Relaxed structures: Fm-3m LiH(100) on F-43m GaN(100)

5 cells of LiH(100) on 4 of GaN(100), with [031] along [01-1]; the film is strained by +0.8% and +0.8% in the plane and −0.2% along its normal. The learned potential PET-MAD placed the film on the substrate, for up to three pairs of terminations. DFT then relaxed up to 6 Å on each side of the interface, with the rest of the substrate held and the rest of the film rigid, and the same atoms of each slab alone.

The interface (36 Ga, 45 H, 45 Li and 36 N atoms), relaxed in r2SCAN+rVV10:
162
Lattice="0 6.359 0 -6.359 0 0 0 0 50.4" pbc="T T F"
Ga -4.768 1.589 6.728
Ga -1.588 4.769 6.728
N -3.102 1.591 7.295
N -0.079 1.592 7.289
N -6.281 4.771 7.295
N -3.258 4.771 7.289
Ga -3.178 0.001 8.422
Ga -0.001 0.003 8.422
Ga -6.358 3.18 8.422
Ga -3.18 3.183 8.422
N -1.59 0.005 9.551
N -4.769 3.185 9.551
N -1.59 3.177 9.55
N -4.769 6.357 9.55
Ga -4.769 1.591 10.671
Ga -1.589 1.591 10.672
Ga -4.769 4.77 10.672
Ga -1.589 4.771 10.671
N -3.179 1.59 11.791
N 0 1.59 11.791
N -3.179 4.769 11.791
N 0 4.769 11.791
Ga -3.179 0 12.915
Ga 0 0 12.915
Ga -3.179 3.179 12.915
Ga 0 3.179 12.915
N -4.769 0 14.039
N -1.59 0 14.039
N -4.769 3.179 14.039
N -1.59 3.179 14.039
Ga -4.769 1.59 15.163
Ga -1.59 1.59 15.163
Ga -4.769 4.769 15.163
Ga -1.59 4.769 15.163
N -3.179 1.59 16.288
N 0 1.59 16.288
N -3.179 4.769 16.288
N 0 4.769 16.288
Ga -3.179 0 17.412
Ga 0 0 17.412
Ga -3.179 3.179 17.412
Ga 0 3.179 17.412
N -4.769 0 18.536
N -1.59 0 18.536
N -4.769 3.179 18.536
N -1.59 3.179 18.536
Ga -4.769 1.59 19.66
Ga -1.59 1.59 19.66
Ga -4.769 4.769 19.66
Ga -1.59 4.769 19.66
N -6.358 1.589 20.772
N -3.181 1.59 20.767
N -3.178 4.772 20.787
N -0.001 4.763 20.781
Ga -6.356 0 21.887
Ga -3.184 0.014 21.897
Ga -6.356 3.171 21.9
Ga -3.177 3.168 21.895
N -4.777 0.011 23.011
N -1.585 0.019 23.003
N -1.592 3.149 23.017
N -4.761 3.171 23.012
Ga -4.774 1.593 24.14
Ga -4.777 4.771 24.131
Ga -1.598 4.774 24.086
Ga -1.544 1.569 24.171
N -3.185 4.707 25.24
N -0.028 4.844 25.158
N -3.18 1.52 25.276
N -6.318 1.667 25.389
Li -2.714 3.129 26.037
Ga -3.105 6.267 26.212
Ga -0.053 3.372 26.257
Li -0.056 6.318 26.278
Li -4.589 1.782 26.792
H -1.346 3.414 27.303
H -4.431 6.242 27.291
H -5.288 3.424 27.409
H -1.888 6.3 27.383
Li -1.829 1.763 27.845
Li -3.736 4.302 27.767
H -3.373 2.527 27.936
H -1.594 1.817 29.708
Li -0.982 3.792 29.733
H -3.084 4.493 29.667
Li -3.695 2.476 29.774
Li -2.349 6.288 29.834
H -0.413 5.68 29.871
H -4.265 0.606 29.975
Li -6.101 1.223 29.981
H -5.52 3.147 29.956
Li -4.94 5.121 30.007
Li -1.705 1.885 31.838
H -3.58 2.52 31.834
H -1.097 3.777 31.808
Li -2.975 4.399 31.84
H -2.333 6.317 31.825
Li -4.221 0.616 31.865
H -6.174 1.237 31.874
Li -5.521 3.149 31.85
H -4.878 5.051 31.882
Li -0.46 5.679 31.855
H -4.248 0.601 33.841
Li -6.156 1.237 33.841
H -1.704 1.873 33.841
Li -3.612 2.509 33.841
H -5.52 3.145 33.841
Li -1.069 3.781 33.841
H -2.976 4.417 33.841
Li -4.884 5.053 33.841
H -0.433 5.689 33.841
Li -2.34 6.324 33.841
Li -4.248 0.601 35.832
H -6.156 1.237 35.832
Li -1.704 1.873 35.832
H -3.612 2.509 35.832
Li -5.52 3.145 35.832
H -1.069 3.781 35.832
Li -2.976 4.417 35.832
H -4.884 5.053 35.832
Li -0.433 5.689 35.832
H -2.34 6.324 35.832
H -4.248 0.601 37.824
Li -6.156 1.237 37.824
H -1.704 1.873 37.824
Li -3.612 2.509 37.824
H -5.52 3.145 37.824
Li -1.069 3.781 37.824
H -2.976 4.417 37.824
Li -4.884 5.053 37.824
H -0.433 5.689 37.824
Li -2.34 6.324 37.824
Li -4.248 0.601 39.815
H -6.156 1.237 39.815
Li -1.704 1.873 39.815
H -3.612 2.509 39.815
Li -5.52 3.145 39.815
H -1.069 3.781 39.815
Li -2.976 4.417 39.815
H -4.884 5.053 39.815
Li -0.433 5.689 39.815
H -2.34 6.324 39.815
H -4.247 0.602 41.787
Li -6.157 1.238 41.791
H -1.703 1.874 41.787
Li -3.613 2.51 41.791
H -5.519 3.146 41.787
Li -1.069 3.782 41.791
H -2.975 4.418 41.787
Li -4.885 5.053 41.791
H -0.431 5.689 41.787
Li -2.341 6.325 41.791
Li -4.248 0.6 43.705
Li -1.704 1.872 43.705
Li -5.52 3.144 43.705
Li -2.976 4.416 43.705
Li -0.432 5.688 43.705
H -6.155 1.236 43.77
H -3.612 2.508 43.77
H -1.068 3.78 43.77
H -4.883 5.052 43.77
H -2.34 6.324 43.77

The strained slab of Fm-3m LiH(100) alone (45 H and 45 Li atoms), relaxed in r2SCAN+rVV10:
90
Lattice="0 6.359 0 -6.359 0 0 0 0 30.24" pbc="T T F"
Li -4.237 0.596 7.215
H -6.145 1.232 7.166
Li -1.693 1.868 7.215
H -3.601 2.504 7.166
Li -5.509 3.14 7.215
H -1.058 3.776 7.166
Li -2.965 4.412 7.215
H -4.873 5.048 7.166
Li -0.421 5.684 7.215
H -2.33 6.319 7.166
H -4.237 0.597 9.157
Li -6.145 1.233 9.152
H -1.693 1.869 9.157
Li -3.602 2.504 9.152
H -5.509 3.14 9.157
Li -1.058 3.776 9.152
H -2.965 4.412 9.157
Li -4.874 5.048 9.152
H -0.421 5.684 9.157
Li -2.33 6.32 9.152
Li -4.237 0.597 11.135
H -6.144 1.233 11.137
Li -1.694 1.869 11.135
H -3.601 2.505 11.137
Li -5.509 3.14 11.135
H -1.057 3.777 11.137
Li -2.966 4.412 11.135
H -4.873 5.048 11.137
Li -0.422 5.684 11.135
H -2.329 6.32 11.137
H -4.237 0.597 13.112
Li -6.144 1.233 13.112
H -1.693 1.869 13.112
Li -3.601 2.505 13.112
H -5.509 3.141 13.112
Li -1.057 3.777 13.112
H -2.965 4.412 13.112
Li -4.873 5.048 13.112
H -0.421 5.684 13.112
Li -2.329 6.32 13.112
Li -4.237 0.597 15.104
H -6.144 1.233 15.104
Li -1.693 1.869 15.104
H -3.601 2.505 15.104
Li -5.509 3.141 15.104
H -1.057 3.777 15.104
Li -2.965 4.412 15.104
H -4.873 5.048 15.104
Li -0.421 5.684 15.104
H -2.329 6.32 15.104
H -4.237 0.597 17.095
Li -6.144 1.233 17.095
H -1.693 1.869 17.095
Li -3.601 2.505 17.095
H -5.509 3.141 17.095
Li -1.057 3.777 17.095
H -2.965 4.412 17.095
Li -4.873 5.048 17.095
H -0.421 5.684 17.095
Li -2.329 6.32 17.095
Li -4.237 0.597 19.086
H -6.144 1.233 19.086
Li -1.693 1.869 19.086
H -3.601 2.505 19.086
Li -5.509 3.141 19.086
H -1.057 3.777 19.086
Li -2.965 4.412 19.086
H -4.873 5.048 19.086
Li -0.421 5.684 19.086
H -2.329 6.32 19.086
H -4.236 0.598 21.059
Li -6.145 1.234 21.062
H -1.692 1.87 21.059
Li -3.601 2.506 21.062
H -5.507 3.141 21.059
Li -1.058 3.777 21.062
H -2.964 4.413 21.059
Li -4.873 5.049 21.062
H -0.42 5.685 21.059
Li -2.33 6.321 21.062
Li -4.237 0.596 22.977
H -6.144 1.232 23.042
Li -1.693 1.868 22.977
H -3.6 2.504 23.042
Li -5.508 3.14 22.977
H -1.057 3.776 23.042
Li -2.965 4.411 22.977
H -4.872 5.047 23.042
Li -0.421 5.683 22.977
H -2.329 6.319 23.042
